Relaxed structures from a DFT study of interstitial H in amorphous InGaZnO4

They can include metastable forms and reference structures, such as a clean host or a free molecule. Learned potentials proposed many of the starting structures, and made any amorphous part.

A periodic cell (24 Ga, 1 H, 24 In, 96 O and 24 Zn atoms, charge -1), relaxed in r2SCAN:
169
Lattice="12.8387 0 0 0 12.8387 0 0 0 12.8387" pbc="T T T"
O 2.436 5.991 0.137
O 12.6 9.313 0.169
In 6.633 12.162 0.226
In 12.526 12.579 0.269
H 4.137 2.614 0.428
O 9.742 6.496 0.542
O 7.019 9.977 0.535
Zn 3.026 10.558 0.513
O 5.559 1.132 0.626
Zn 11.388 2.899 0.618
In 0.851 7.599 0.588
O 6.971 4.058 0.708
In 8.441 8.246 0.737
O 9.928 9.682 0.689
Ga 7.093 2.216 0.766
In 1.475 2.347 0.792
Zn 9.397 11.544 0.928
O 4.937 6.307 1.038
O 2.747 8.544 0.986
Zn 8.826 4.651 1.22
O 1.46 11.6 1.339
O 4.746 11.336 1.366
Ga 3.453 5.19 1.617
O 12.533 1.593 1.651
O 11.173 11.892 1.713
Zn 4.269 0.294 1.76
Zn 11.654 9.955 1.793
O 7.88 12.16 2.033
O 1.824 3.998 2.07
Zn 11.005 6.153 2.084
O 10.64 4.181 2.163
O 2.662 1.167 2.283
O 12.828 6.742 2.317
O 4.489 3.799 2.449
In 6.198 10.099 2.511
O 7.328 2.156 2.694
Zn 6.056 6.897 2.697
O 7.606 8.345 2.662
O 7.697 5.439 2.82
Ga 3.088 8.16 2.819
O 2.86 6.321 3.043
Ga 1.786 12.392 2.96
Zn 11.696 0.428 3.087
O 4.854 8.547 3.148
Ga 8.268 0.667 3.258
In 6.341 3.924 3.408
O 1.688 9.061 3.523
O 10.06 1.417 3.59
In 3.002 2.82 3.568
In 0.778 5.171 3.585
O 11.326 9.351 3.59
Ga 10.626 3.219 3.724
O 10.111 6.798 3.67
Zn 9.297 8.539 3.742
Zn 12.835 8.153 3.843
O 3.12 11.774 4.063
O 0.42 12.81 4.083
Ga 8.797 5.734 4.278
O 5.434 5.797 4.308
O 12.311 3.622 4.367
O 6.082 10.605 4.498
O 9.277 3.985 4.752
O 2.352 4.364 4.797
O 4.216 1.818 4.88
Ga 3.603 5.763 4.862
Zn 2.225 10.232 4.929
O 8.212 12.674 4.877
O 0.159 6.636 4.995
Zn 5.073 8.996 5.163
O 9.007 9.554 5.305
Zn 4.124 12.77 5.369
O 6.666 3.61 5.529
O 3.498 7.481 5.483
In 10.998 10.1 5.584
Ga 7.084 11.477 5.746
O 11.048 12.138 5.744
Zn 9.784 0.675 5.764
O 8.16 6.347 5.878
O 0.571 10.307 5.991
Ga 8.37 3.277 6.234
In 0.216 12.395 6.203
O 3.682 10.008 6.285
In 12.455 3.249 6.419
In 6.114 6.117 6.392
O 5.797 12.756 6.444
O 10.585 2.412 6.497
In 4.81 2.966 6.48
O 4.226 4.992 6.626
O 6.157 8.211 6.585
O 0.584 1.507 6.798
Ga 12.805 6.462 6.753
Zn 8.075 8.729 6.762
O 8.371 1.526 7.045
O 2.623 12.633 6.957
O 0.758 4.778 7.179
In 3.071 8.172 7.346
O 11.416 8.958 7.258
Zn 9.314 6.028 7.442
O 7.424 10.622 7.376
O 11.241 5.828 7.539
Ga 6.769 0.852 7.707
O 0.96 7.729 7.667
Ga 3.243 11.107 7.711
O 3.143 2.648 7.77
O 8.621 4.195 7.845
Ga 2.002 1.27 7.924
Ga 0.247 9.683 7.869
O 5.957 2.459 8.135
In 2.547 4.581 8.203
O 12.616 11.48 8.234
O 8.912 7.726 8.332
Zn 5.97 9.704 8.283
In 9.934 2.25 8.506
O 6.11 5.837 8.546
O 2.129 9.847 8.53
O 2.975 6.512 8.778
O 4.576 8.508 8.928
Zn 10.527 8.795 8.974
O 4.531 11.175 8.984
O 11.8 3.257 9.112
Ga 11.777 5.081 9.149
O 7.085 0.108 9.332
In 6.929 3.92 9.307
Ga 4.731 6.721 9.389
O 10.938 0.716 9.501
O 1.28 0.834 9.552
Ga 1.111 7.537 9.618
Ga 11.443 11.813 9.574
O 12.64 8.915 9.744
O 10.008 10.617 9.691
O 0.522 5.789 9.751
O 8.657 2.625 10.13
O 7.141 9.315 10.064
In 8.059 11.274 10.068
Zn 5.284 12.63 10.051
O 2.53 3.868 10.246
In 8.104 7.395 10.227
Zn 3.547 9.796 10.227
O 10.484 5.582 10.353
O 3.894 0.986 10.634
In 12.488 1.849 10.61
O 7.702 5.384 10.743
Ga 2.305 0.057 10.912
Ga 3.925 2.849 10.907
O 5.543 3.661 10.893
Zn 9.277 4.276 11.041
O 10.03 8.157 11.035
O 4.602 6.424 11.163
O 2.006 8.087 11.168
Zn 0.743 9.929 11.263
O 6.071 11.334 11.278
O 12.107 11.364 11.318
O 2.415 11.1 11.361
In 1.251 4.982 11.555
Ga 10.823 6.667 11.82
Ga 6.207 9.405 11.755
Zn 10.876 9.805 11.772
In 9.057 1.461 11.934
O 4.414 9.148 11.907
O 8.638 12.152 12.001
O 1.207 0.847 12.142
O 7.069 7.601 12.131
O 11.151 1.212 12.169
O 0.166 3.343 12.168
In 6.088 5.398 12.224
O 12.509 6.303 12.326
Ga 3.604 7.494 12.347
O 3.406 2.996 12.747
O 9.711 3.505 12.688

A periodic cell (24 Ga, 1 H, 24 In, 96 O and 24 Zn atoms, charge -1), relaxed in HSE06:
169
Lattice="12.8387 0 0 0 12.8387 0 0 0 12.8387" pbc="T T T"
O 2.437 5.994 0.118
O 12.612 9.297 0.179
In 6.645 12.173 0.248
In 12.526 12.596 0.26
H 4.141 2.59 0.413
Zn 3.006 10.57 0.524
O 5.573 1.13 0.644
Zn 11.397 2.916 0.605
O 9.751 6.515 0.55
In 0.85 7.585 0.603
O 7.017 9.993 0.552
O 6.981 4.07 0.672
In 8.449 8.259 0.735
O 9.927 9.689 0.697
Ga 7.094 2.23 0.771
In 1.481 2.348 0.79
Zn 9.405 11.557 0.925
O 4.941 6.291 1.021
O 2.737 8.535 0.977
Zn 8.826 4.65 1.215
O 4.737 11.334 1.376
O 1.453 11.622 1.352
O 12.542 1.601 1.636
Ga 3.458 5.193 1.609
O 11.19 11.897 1.697
Zn 4.275 0.294 1.772
Zn 11.656 9.964 1.803
O 7.906 12.204 2.018
O 1.836 3.998 2.06
Zn 10.996 6.146 2.102
O 10.63 4.173 2.173
O 2.666 1.179 2.291
O 12.831 6.721 2.319
O 4.498 3.805 2.449
In 6.165 10.069 2.496
O 7.6 8.326 2.64
O 7.327 2.174 2.697
Zn 6.055 6.875 2.689
O 7.694 5.404 2.838
Ga 3.085 8.149 2.809
O 2.864 6.317 3.031
Ga 1.774 12.416 2.97
Zn 11.699 0.44 3.065
O 4.847 8.53 3.141
Ga 8.27 0.687 3.259
In 6.331 3.916 3.427
O 1.7 9.048 3.531
O 10.063 1.42 3.596
In 3.017 2.834 3.555
In 0.782 5.16 3.579
O 11.345 9.334 3.598
Ga 10.623 3.218 3.731
O 10.091 6.774 3.682
Zn 9.28 8.511 3.744
Zn 0.014 8.133 3.857
O 3.1 11.8 4.074
O 0.403 12.818 4.089
Ga 8.791 5.701 4.292
O 5.428 5.787 4.308
O 12.312 3.617 4.36
O 6.089 10.59 4.467
O 9.288 3.963 4.784
O 2.348 4.364 4.774
O 4.2 1.847 4.89
Ga 3.6 5.76 4.858
Zn 2.226 10.242 4.927
O 8.198 12.686 4.87
O 0.156 6.604 5
Zn 5.073 8.99 5.165
O 9.025 9.517 5.305
Zn 4.086 12.805 5.396
O 6.656 3.594 5.528
O 3.486 7.469 5.487
In 10.988 10.089 5.573
Ga 7.051 11.493 5.719
Zn 9.782 0.669 5.766
O 11.033 12.114 5.76
O 8.146 6.298 5.888
O 0.583 10.332 6
In 0.186 12.393 6.206
Ga 8.344 3.284 6.252
O 3.68 9.994 6.289
In 12.483 3.212 6.39
In 6.101 6.107 6.385
O 5.799 12.777 6.43
O 10.631 2.38 6.528
In 4.806 2.967 6.493
O 4.217 4.977 6.606
O 6.154 8.179 6.564
O 0.619 1.485 6.782
Ga 12.814 6.435 6.758
Zn 8.05 8.739 6.759
O 8.385 1.535 7.046
O 2.666 12.632 6.994
O 0.745 4.743 7.19
In 3.068 8.158 7.342
O 11.422 8.992 7.257
O 7.384 10.611 7.325
Zn 9.312 6.034 7.452
O 11.246 5.853 7.563
Ga 6.783 0.852 7.697
O 0.958 7.717 7.661
Ga 3.246 11.084 7.717
O 3.143 2.649 7.781
Ga 2.014 1.26 7.935
O 8.625 4.189 7.856
Ga 0.247 9.698 7.867
O 5.976 2.46 8.119
In 2.541 4.572 8.2
O 12.624 11.491 8.247
O 8.901 7.734 8.345
Zn 5.962 9.724 8.303
In 9.948 2.255 8.514
O 6.078 5.795 8.52
O 2.126 9.828 8.52
O 2.982 6.492 8.753
O 4.578 8.487 8.908
Zn 10.514 8.824 8.958
O 4.519 11.149 9.001
O 11.781 3.27 9.159
Ga 11.774 5.089 9.161
O 7.072 0.073 9.306
In 6.926 3.923 9.301
Ga 4.729 6.705 9.372
O 10.957 0.724 9.498
O 1.282 0.856 9.564
Ga 1.097 7.547 9.606
Ga 11.441 11.819 9.58
O 12.64 8.926 9.74
O 9.995 10.643 9.679
O 0.519 5.799 9.756
O 8.658 2.624 10.128
O 7.149 9.346 10.076
In 8.068 11.297 10.112
Zn 5.278 12.61 10.054
O 2.54 3.883 10.245
In 8.121 7.429 10.246
Zn 3.526 9.761 10.231
O 10.487 5.594 10.366
O 3.89 0.986 10.628
In 12.484 1.857 10.615
O 7.687 5.414 10.722
Ga 2.3 0.063 10.916
Ga 3.922 2.849 10.899
O 5.537 3.665 10.876
Zn 9.26 4.29 11.024
O 10.039 8.163 11.046
O 2.034 8.102 11.125
O 4.619 6.437 11.152
Zn 0.742 9.931 11.262
O 6.084 11.353 11.307
O 12.099 11.364 11.327
O 2.408 11.108 11.363
In 1.253 4.986 11.545
Ga 10.828 6.67 11.831
Ga 6.21 9.424 11.765
Zn 10.898 9.793 11.792
O 4.425 9.143 11.908
In 9.057 1.493 11.951
O 8.64 12.177 12.006
O 1.207 0.849 12.148
O 7.091 7.633 12.13
O 11.149 1.225 12.164
O 0.191 3.346 12.166
In 6.082 5.392 12.202
O 12.522 6.316 12.317
Ga 3.599 7.495 12.326
O 3.411 2.972 12.74
O 9.73 3.536 12.671

A periodic cell (24 Ga, 24 In, 96 O and 24 Zn atoms), relaxed in r2SCAN:
168
Lattice="12.8387 0 0 0 12.8387 0 0 0 12.8387" pbc="T T T"
O 3.325 3.453 0.03
O 2.379 6.132 0.15
O 12.602 9.362 0.169
In 12.671 12.594 0.179
In 6.643 12.174 0.253
O 6.979 3.914 0.438
O 9.697 6.398 0.514
O 7.042 9.985 0.532
Zn 3.052 10.54 0.487
O 5.496 1.067 0.634
Zn 11.375 2.781 0.564
O 9.902 9.671 0.619
In 0.794 7.655 0.697
In 8.445 8.184 0.689
In 1.566 2.416 0.847
Zn 9.417 11.55 0.889
O 2.736 8.573 0.99
O 4.982 6.104 1.091
Ga 6.031 2.643 1.302
Zn 8.694 4.253 1.311
O 1.529 11.654 1.319
Ga 3.443 5.032 1.407
O 4.766 11.286 1.353
O 12.568 1.559 1.581
O 11.215 11.926 1.581
Zn 4.149 0.18 1.708
Zn 11.614 9.986 1.759
O 7.949 12.293 1.942
Zn 10.95 6.076 2.029
O 10.543 4.109 2.073
O 1.926 3.98 2.191
O 2.681 1.182 2.344
O 12.777 6.675 2.343
O 4.773 3.554 2.436
In 6.164 9.986 2.481
O 7.594 8.255 2.613
Zn 6.032 6.778 2.677
O 7.215 2.233 2.783
O 7.648 5.312 2.825
Ga 3.078 8.069 2.814
Zn 11.665 0.426 2.998
O 2.909 6.226 3.015
Ga 1.76 12.413 2.976
O 4.846 8.457 3.145
Ga 8.237 0.738 3.219
O 10.037 1.429 3.547
O 1.669 8.98 3.522
In 3.112 2.813 3.613
In 0.856 5.198 3.627
O 10.098 6.782 3.618
O 11.303 9.354 3.553
Ga 10.611 3.217 3.682
Zn 9.276 8.524 3.7
In 6.387 3.924 3.805
Zn 12.774 8.121 3.856
O 3.091 11.783 4.076
O 0.366 12.831 4.053
Ga 8.785 5.741 4.24
O 12.293 3.644 4.308
O 5.43 5.772 4.378
O 6.078 10.556 4.457
O 9.233 3.966 4.704
O 8.156 12.693 4.819
O 2.402 4.324 4.86
Ga 3.605 5.761 4.922
Zn 2.206 10.199 4.904
O 4.333 1.877 4.958
O 0.117 6.619 5.034
Zn 5.048 8.965 5.162
O 8.977 9.548 5.256
Zn 4.131 12.793 5.358
O 3.445 7.485 5.484
In 10.96 10.099 5.555
Ga 7.063 11.463 5.701
O 10.998 12.143 5.682
Zn 9.715 0.649 5.756
O 6.708 3.731 5.833
O 8.18 6.354 5.856
O 0.544 10.327 5.98
In 0.16 12.396 6.158
In 12.469 3.226 6.344
Ga 8.49 3.304 6.295
O 3.661 9.995 6.278
O 5.795 12.729 6.434
O 10.559 2.464 6.488
In 6.148 6.11 6.475
In 4.772 3.009 6.629
O 6.143 8.205 6.59
O 4.24 5.039 6.715
Zn 8.062 8.733 6.731
O 0.533 1.478 6.821
Ga 12.762 6.452 6.799
O 2.636 12.647 6.899
O 8.369 1.532 7.021
O 0.709 4.758 7.172
O 11.389 8.972 7.238
Zn 9.316 6.043 7.437
In 3.016 8.17 7.354
O 7.414 10.618 7.35
Ga 6.772 0.849 7.681
O 11.227 5.869 7.685
O 0.93 7.723 7.692
Ga 3.231 11.122 7.685
O 3.058 2.678 7.79
Ga 1.997 1.235 7.891
O 8.689 4.215 7.904
Ga 0.196 9.736 7.868
O 5.943 2.418 8.219
O 12.482 11.532 8.215
In 2.427 4.565 8.314
O 8.876 7.729 8.308
Zn 5.949 9.694 8.26
In 9.947 2.249 8.507
O 2.065 9.902 8.495
O 6.194 5.944 8.646
O 2.96 6.472 8.808
O 4.516 8.53 8.904
Zn 10.507 8.738 8.961
O 4.475 11.238 9.006
O 11.877 3.128 9.116
Ga 11.747 4.975 9.222
O 7.072 0.098 9.304
In 6.929 3.919 9.343
Ga 4.704 6.743 9.396
O 10.224 0.419 9.482
O 1.361 0.739 9.537
Ga 1.007 7.541 9.622
Ga 11.355 11.813 9.605
O 12.566 8.929 9.731
O 0.507 5.756 9.761
O 9.995 10.496 9.838
O 7.098 9.324 10.035
In 8.062 11.278 9.992
O 8.617 2.645 10.109
Zn 5.297 12.69 10.066
In 8.018 7.365 10.178
Zn 3.51 9.836 10.195
O 2.218 3.637 10.307
O 10.557 5.236 10.583
In 0.183 2.143 10.653
O 3.969 1.076 10.767
O 5.356 3.853 10.778
O 7.731 5.349 10.803
Ga 2.434 0.057 10.923
O 9.989 8.014 10.978
Ga 3.826 2.944 11.132
O 1.989 8.191 11.072
O 4.534 6.519 11.184
Zn 0.725 9.946 11.247
Zn 9.151 4.134 11.324
O 6.115 11.373 11.281
O 12.115 11.365 11.292
In 9.495 1.208 11.413
O 2.409 11.117 11.379
In 1.236 5.066 11.638
Ga 6.195 9.441 11.744
Zn 10.852 9.729 11.7
O 11.534 1.215 11.833
Ga 10.786 6.579 11.823
O 4.389 9.231 11.903
O 8.614 12.289 12.013
O 7.015 7.618 12.099
O 1.427 0.957 12.164
In 6.045 5.45 12.184
Ga 3.468 7.615 12.247
O 12.52 6.441 12.29
O 0.158 3.474 12.353
O 9.535 2.91 12.762
